Relaxed structures from a DFT study of a neutral Ge atom on Si's site in H-covered Si(001)-2×1, strained by +3.0% in its plane

They can include metastable forms and reference structures, such as a clean host or a free molecule. Learned potentials proposed many of the starting structures, and made any amorphous part.

A slab (GeH48Si223), relaxed in r2SCAN+rVV10 with the first 64 atoms held:
272
Lattice="15.836 0 0 0 15.836 0 0 0 32.5" pbc="T T F"
H 1.154 1.98 6
H 2.805 1.98 6
H 5.113 1.98 6
H 6.764 1.98 6
H 9.072 1.98 6
H 10.723 1.98 6
H 13.031 1.98 6
H 14.682 1.98 6
H 1.154 5.939 6
H 2.805 5.939 6
H 5.113 5.939 6
H 6.764 5.939 6
H 9.072 5.939 6
H 10.723 5.939 6
H 13.031 5.939 6
H 14.682 5.939 6
H 1.154 9.898 6
H 2.805 9.898 6
H 5.113 9.898 6
H 6.764 9.898 6
H 9.072 9.898 6
H 10.723 9.898 6
H 13.031 9.898 6
H 14.682 9.898 6
H 1.154 13.857 6
H 2.805 13.857 6
H 5.113 13.857 6
H 6.764 13.857 6
H 9.072 13.857 6
H 10.723 13.857 6
H 13.031 13.857 6
H 14.682 13.857 6
Si 0 1.98 6.942
Si 3.959 1.98 6.942
Si 7.918 1.98 6.942
Si 11.877 1.98 6.942
Si 0 5.939 6.942
Si 3.959 5.939 6.942
Si 7.918 5.939 6.942
Si 11.877 5.939 6.942
Si 0 9.898 6.942
Si 3.959 9.898 6.942
Si 7.918 9.898 6.942
Si 11.877 9.898 6.942
Si 0 13.857 6.942
Si 3.959 13.857 6.942
Si 7.918 13.857 6.942
Si 11.877 13.857 6.942
Si 0 0 8.273
Si 3.959 0 8.273
Si 7.918 0 8.273
Si 11.877 0 8.273
Si 0 3.959 8.273
Si 3.959 3.959 8.273
Si 7.918 3.959 8.273
Si 11.877 3.959 8.273
Si 0 7.918 8.273
Si 3.959 7.918 8.273
Si 7.918 7.918 8.273
Si 11.877 7.918 8.273
Si 0 11.877 8.273
Si 3.959 11.877 8.273
Si 7.918 11.877 8.273
Si 11.877 11.877 8.273
Si 1.979 -0.001 9.597
Si 5.939 0 9.604
Si 9.897 0 9.598
Si 13.857 -0.001 9.604
Si 1.979 3.959 9.597
Si 5.938 3.959 9.604
Si 9.898 3.959 9.598
Si 13.857 3.959 9.604
Si 1.979 7.918 9.597
Si 5.938 7.918 9.604
Si 9.898 7.918 9.598
Si 13.857 7.918 9.604
Si 1.979 11.878 9.597
Si 5.939 11.877 9.604
Si 9.897 11.877 9.598
Si 13.857 11.878 9.604
Si 1.978 1.978 10.921
Si 5.939 1.979 10.935
Si 9.898 1.979 10.923
Si 13.858 1.978 10.933
Si 1.979 5.938 10.922
Si 5.938 5.939 10.935
Si 9.898 5.939 10.923
Si 13.857 5.938 10.935
Si 1.978 9.899 10.921
Si 5.939 9.898 10.935
Si 9.898 9.898 10.923
Si 13.857 9.899 10.933
Si 1.98 13.857 10.923
Si 5.939 13.857 10.935
Si 9.897 13.857 10.923
Si 13.857 13.857 10.935
Si 0.007 1.979 12.257
Si 3.95 1.978 12.255
Si 7.925 1.98 12.258
Si 11.872 1.978 12.255
Si 0.007 5.938 12.257
Si 3.951 5.939 12.257
Si 7.925 5.938 12.257
Si 11.87 5.939 12.257
Si 0.007 9.898 12.257
Si 3.95 9.9 12.255
Si 7.925 9.897 12.258
Si 11.872 9.9 12.255
Si 0.007 13.856 12.257
Si 3.952 13.857 12.258
Si 7.925 13.856 12.258
Si 11.87 13.857 12.258
Si 0.01 0 13.586
Si 3.949 0 13.586
Si 7.928 0 13.587
Si 11.867 0 13.586
Si 0.01 3.958 13.586
Si 3.945 3.956 13.582
Si 7.928 3.96 13.586
Si 11.87 3.956 13.582
Si 0.01 7.918 13.585
Si 3.946 7.921 13.582
Si 7.928 7.917 13.586
Si 11.87 7.921 13.582
Si 0.01 11.877 13.586
Si 3.949 11.877 13.586
Si 7.928 11.877 13.587
Si 11.867 11.877 13.586
Si 1.98 0 14.938
Si 5.938 0 14.891
Si 9.898 0 14.938
Si 13.857 0 14.891
Si 1.979 3.959 14.938
Si 5.934 3.955 14.885
Si 9.902 3.956 14.933
Si 13.857 3.958 14.891
Si 1.979 7.919 14.938
Si 5.934 7.922 14.885
Si 9.902 7.921 14.933
Si 13.857 7.919 14.891
Si 1.979 11.877 14.938
Si 5.938 11.877 14.891
Si 9.898 11.877 14.938
Si 13.857 11.877 14.891
Si 5.938 1.98 16.21
Si 13.857 1.979 16.209
Si 5.909 5.939 16.189
Si 13.861 5.939 16.209
Si 5.938 9.898 16.21
Si 13.857 9.898 16.209
Si 5.939 13.857 16.21
Si 13.857 13.857 16.21
Si 1.979 1.979 16.277
Si 9.898 1.98 16.278
Si 1.976 5.939 16.277
Si 9.925 5.939 16.258
Si 1.979 9.898 16.277
Si 9.898 9.898 16.278
Si 1.98 13.857 16.277
Si 9.898 13.857 16.277
Si 3.995 1.979 17.572
Si 7.881 1.972 17.573
Si 11.914 1.979 17.572
Si 15.799 1.979 17.572
Si 3.988 5.938 17.572
Ge 7.88 5.939 17.572
Si 11.922 5.938 17.572
Si 15.8 5.939 17.572
Si 3.995 9.898 17.572
Si 7.881 9.906 17.573
Si 11.914 9.898 17.572
Si 15.799 9.898 17.572
Si 3.996 13.857 17.572
Si 7.881 13.857 17.573
Si 11.914 13.856 17.572
Si 15.799 13.857 17.572
Si 4.009 0 18.902
Si 11.927 0 18.901
Si 15.786 0 18.901
Si 7.869 3.93 18.922
Si 4.01 3.958 18.901
Si 11.927 3.958 18.9
Si 15.786 3.959 18.901
Si 4.01 7.919 18.901
Si 7.869 7.947 18.922
Si 11.927 7.919 18.9
Si 15.786 7.919 18.901
Si 4.009 11.877 18.901
Si 7.868 11.881 18.902
Si 11.927 11.877 18.901
Si 15.786 11.877 18.901
Si 7.868 15.832 18.902
Si 1.979 0 20.118
Si 9.898 -0.001 20.118
Si 1.98 3.958 20.117
Si 9.901 3.954 20.124
Si 1.98 7.919 20.118
Si 9.901 7.923 20.124
Si 1.979 11.877 20.117
Si 9.898 11.878 20.119
Si 5.938 -0.001 20.339
Si 13.857 0 20.337
Si 5.936 3.954 20.344
Si 13.857 3.958 20.337
Si 5.935 7.923 20.344
Si 13.857 7.919 20.337
Si 5.938 11.878 20.339
Si 13.856 11.877 20.337
Si 1.98 1.979 21.403
Si 9.902 1.976 21.408
Si 1.98 5.938 21.401
Si 9.897 5.939 21.402
Si 1.98 9.898 21.403
Si 9.902 9.901 21.408
Si 1.979 13.857 21.402
Si 9.898 13.857 21.403
Si 5.936 1.976 21.717
Si 13.857 1.979 21.711
Si 5.939 5.939 21.711
Si 13.856 5.939 21.709
Si 5.936 9.901 21.717
Si 13.857 9.898 21.711
Si 5.938 13.857 21.713
Si 13.856 13.856 21.71
Si 0.133 1.979 22.894
Si 3.824 1.977 22.898
Si 8.052 1.978 22.897
Si 11.747 1.977 22.899
Si 0.133 5.938 22.893
Si 3.826 5.938 22.894
Si 8.052 5.938 22.895
Si 11.744 5.938 22.893
Si 0.133 9.898 22.894
Si 3.824 9.9 22.898
Si 8.052 9.899 22.897
Si 11.747 9.9 22.899
Si 0.132 13.856 22.893
Si 3.824 13.856 22.896
Si 8.052 13.856 22.896
Si 11.745 13.856 22.895
Si 0.767 -0.001 24.07
Si 8.689 -0.001 24.073
Si 0.77 3.959 24.069
Si 3.188 3.959 24.07
Si 8.689 3.959 24.071
Si 11.108 3.959 24.07
Si 0.769 7.918 24.069
Si 3.188 7.918 24.07
Si 8.689 7.918 24.07
Si 11.108 7.918 24.07
Si 0.767 11.878 24.07
Si 3.185 11.878 24.073
Si 8.689 11.878 24.073
Si 11.109 11.879 24.074
Si 3.185 15.834 24.073
Si 11.109 15.834 24.074
H 0.269 -0.001 25.479
H 0.274 3.959 25.478
H 3.683 3.96 25.48
H 8.194 3.959 25.48
H 11.603 3.962 25.48
H 0.274 7.917 25.478
H 3.683 7.916 25.48
H 8.194 7.916 25.48
H 11.602 7.915 25.48
H 0.269 11.877 25.479
H 3.68 11.88 25.483
H 8.193 11.878 25.482
H 11.603 11.883 25.484
H 3.68 15.833 25.483
H 8.193 15.833 25.482
H 11.603 15.83 25.484

A slab (GeH48Si223), relaxed in r2SCAN+rVV10 with the first 64 atoms held:
272
Lattice="15.836 0 0 0 15.836 0 0 0 32.5" pbc="T T F"
H 1.154 1.98 6
H 2.805 1.98 6
H 5.113 1.98 6
H 6.764 1.98 6
H 9.072 1.98 6
H 10.723 1.98 6
H 13.031 1.98 6
H 14.682 1.98 6
H 1.154 5.939 6
H 2.805 5.939 6
H 5.113 5.939 6
H 6.764 5.939 6
H 9.072 5.939 6
H 10.723 5.939 6
H 13.031 5.939 6
H 14.682 5.939 6
H 1.154 9.898 6
H 2.805 9.898 6
H 5.113 9.898 6
H 6.764 9.898 6
H 9.072 9.898 6
H 10.723 9.898 6
H 13.031 9.898 6
H 14.682 9.898 6
H 1.154 13.857 6
H 2.805 13.857 6
H 5.113 13.857 6
H 6.764 13.857 6
H 9.072 13.857 6
H 10.723 13.857 6
H 13.031 13.857 6
H 14.682 13.857 6
Si 0 1.98 6.942
Si 3.959 1.98 6.942
Si 7.918 1.98 6.942
Si 11.877 1.98 6.942
Si 0 5.939 6.942
Si 3.959 5.939 6.942
Si 7.918 5.939 6.942
Si 11.877 5.939 6.942
Si 0 9.898 6.942
Si 3.959 9.898 6.942
Si 7.918 9.898 6.942
Si 11.877 9.898 6.942
Si 0 13.857 6.942
Si 3.959 13.857 6.942
Si 7.918 13.857 6.942
Si 11.877 13.857 6.942
Si 0 0 8.273
Si 3.959 0 8.273
Si 7.918 0 8.273
Si 11.877 0 8.273
Si 0 3.959 8.273
Si 3.959 3.959 8.273
Si 7.918 3.959 8.273
Si 11.877 3.959 8.273
Si 0 7.918 8.273
Si 3.959 7.918 8.273
Si 7.918 7.918 8.273
Si 11.877 7.918 8.273
Si 0 11.877 8.273
Si 3.959 11.877 8.273
Si 7.918 11.877 8.273
Si 11.877 11.877 8.273
Si 1.979 0 9.598
Si 5.938 0 9.604
Si 9.898 0 9.598
Si 13.857 0 9.604
Si 1.98 3.959 9.598
Si 5.937 3.956 9.602
Si 9.899 3.956 9.596
Si 13.857 3.959 9.605
Si 1.98 7.918 9.598
Si 5.939 7.918 9.605
Si 9.897 7.918 9.598
Si 13.856 7.918 9.605
Si 1.979 11.877 9.598
Si 5.937 11.88 9.602
Si 9.899 11.88 9.596
Si 13.856 11.877 9.605
Si 1.979 1.979 10.923
Si 5.938 1.979 10.936
Si 9.898 1.979 10.924
Si 13.857 1.979 10.936
Si 1.98 5.938 10.924
Si 5.936 5.934 10.931
Si 9.901 5.935 10.919
Si 13.856 5.938 10.936
Si 1.979 9.898 10.924
Si 5.935 9.902 10.931
Si 9.901 9.902 10.919
Si 13.856 9.898 10.936
Si 1.979 13.857 10.923
Si 5.938 13.857 10.936
Si 9.898 13.857 10.924
Si 13.857 13.857 10.936
Si 7.925 5.911 12.24
Si 7.925 9.925 12.24
Si 0.007 1.979 12.258
Si 3.951 1.979 12.258
Si 7.925 1.975 12.259
Si 11.87 1.979 12.258
Si 0.007 5.938 12.258
Si 3.952 5.938 12.259
Si 11.87 5.938 12.259
Si 0.007 9.897 12.258
Si 3.951 9.898 12.259
Si 11.87 9.898 12.259
Si 0.007 13.856 12.258
Si 3.951 13.857 12.258
Si 7.925 13.86 12.259
Si 11.87 13.857 12.258
Si 0.01 0 13.587
Si 3.949 0 13.587
Si 7.928 0 13.588
Si 11.867 0 13.587
Si 0.01 3.959 13.587
Si 3.948 3.959 13.587
Si 7.928 3.951 13.587
Si 11.868 3.959 13.587
Si 0.01 7.918 13.588
Si 3.941 7.918 13.588
Ge 7.929 7.918 13.589
Si 11.875 7.918 13.589
Si 0.01 11.877 13.587
Si 3.948 11.878 13.587
Si 7.928 11.884 13.587
Si 11.867 11.878 13.587
Si 1.979 0 14.939
Si 5.938 0 14.893
Si 9.898 0 14.94
Si 13.857 0 14.893
Si 1.979 3.959 14.94
Si 5.938 3.959 14.892
Si 9.899 3.959 14.939
Si 13.857 3.959 14.893
Si 1.975 7.918 14.94
Si 5.91 7.918 14.913
Si 13.861 7.918 14.894
Si 1.979 11.877 14.94
Si 5.938 11.877 14.892
Si 9.899 11.877 14.939
Si 13.857 11.877 14.893
Si 9.927 7.918 14.961
Si 5.938 1.98 16.211
Si 13.857 1.979 16.211
Si 5.934 5.935 16.217
Si 13.857 5.938 16.212
Si 5.934 9.901 16.217
Si 13.857 9.898 16.212
Si 5.938 13.856 16.211
Si 13.857 13.857 16.211
Si 1.979 1.979 16.279
Si 9.898 1.98 16.279
Si 1.979 5.938 16.279
Si 9.903 5.935 16.285
Si 1.979 9.898 16.279
Si 9.903 9.901 16.285
Si 1.979 13.857 16.279
Si 9.898 13.856 16.279
Si 3.995 1.979 17.574
Si 7.881 1.98 17.573
Si 11.915 1.979 17.574
Si 15.799 1.979 17.574
Si 3.992 5.935 17.578
Si 7.881 5.939 17.573
Si 11.918 5.935 17.578
Si 15.799 5.938 17.574
Si 3.992 9.901 17.578
Si 7.881 9.897 17.573
Si 11.918 9.901 17.578
Si 15.799 9.898 17.574
Si 3.995 13.857 17.574
Si 7.881 13.857 17.573
Si 11.915 13.857 17.574
Si 15.799 13.857 17.574
Si 4.009 0 18.902
Si 7.868 0 18.902
Si 11.928 0 18.902
Si 15.786 0 18.902
Si 4.007 3.957 18.905
Si 7.868 3.959 18.902
Si 11.93 3.957 18.906
Si 15.786 3.958 18.903
Si 4.008 7.918 18.903
Si 7.868 7.918 18.903
Si 11.928 7.918 18.903
Si 15.786 7.918 18.902
Si 4.007 11.879 18.905
Si 7.868 11.877 18.902
Si 11.93 11.879 18.906
Si 15.786 11.878 18.903
Si 1.979 0 20.119
Si 9.897 0 20.118
Si 1.978 3.957 20.121
Si 9.898 3.959 20.119
Si 1.979 7.918 20.12
Si 9.898 7.918 20.119
Si 1.978 11.879 20.121
Si 9.898 11.877 20.119
Si 5.939 0 20.338
Si 13.857 0 20.339
Si 5.939 3.959 20.339
Si 13.858 3.957 20.342
Si 5.938 7.918 20.339
Si 13.857 7.918 20.34
Si 5.939 11.877 20.339
Si 13.858 11.879 20.341
Si 1.979 1.978 21.405
Si 9.897 1.979 21.403
Si 1.979 5.938 21.404
Si 9.898 5.939 21.403
Si 1.979 9.898 21.404
Si 9.898 9.898 21.403
Si 1.979 13.858 21.405
Si 9.897 13.857 21.403
Si 5.939 1.979 21.712
Si 13.857 1.978 21.714
Si 5.939 5.938 21.711
Si 13.857 5.938 21.713
Si 5.939 9.898 21.711
Si 13.857 9.898 21.713
Si 5.939 13.857 21.712
Si 13.857 13.858 21.714
Si 0.133 1.978 22.898
Si 3.826 1.979 22.895
Si 8.051 1.979 22.895
Si 11.744 1.979 22.895
Si 0.134 5.938 22.896
Si 3.826 5.938 22.895
Si 8.051 5.938 22.895
Si 11.744 5.938 22.895
Si 0.133 9.898 22.896
Si 3.826 9.898 22.895
Si 8.051 9.897 22.895
Si 11.744 9.897 22.895
Si 0.134 13.857 22.898
Si 3.826 13.857 22.895
Si 8.051 13.856 22.895
Si 11.744 13.857 22.895
Si 0.772 0 24.075
Si 3.19 0 24.072
Si 8.688 0 24.072
Si 11.106 0 24.071
Si 0.771 3.959 24.072
Si 3.19 3.959 24.071
Si 8.688 3.959 24.071
Si 11.107 3.959 24.071
Si 0.771 7.918 24.072
Si 3.19 7.918 24.071
Si 8.688 7.918 24.07
Si 11.107 7.918 24.07
Si 0.771 11.877 24.072
Si 3.189 11.877 24.071
Si 8.688 11.877 24.071
Si 11.107 11.877 24.07
H 0.278 0 25.484
H 3.687 0 25.481
H 8.192 -0.001 25.481
H 11.602 0 25.481
H 0.277 3.959 25.482
H 3.686 3.959 25.48
H 8.192 3.958 25.48
H 11.602 3.959 25.48
H 0.277 7.918 25.481
H 3.686 7.918 25.48
H 8.192 7.917 25.48
H 11.602 7.918 25.48
H 0.276 11.876 25.482
H 3.685 11.877 25.48
H 8.193 11.876 25.48
H 11.602 11.876 25.48
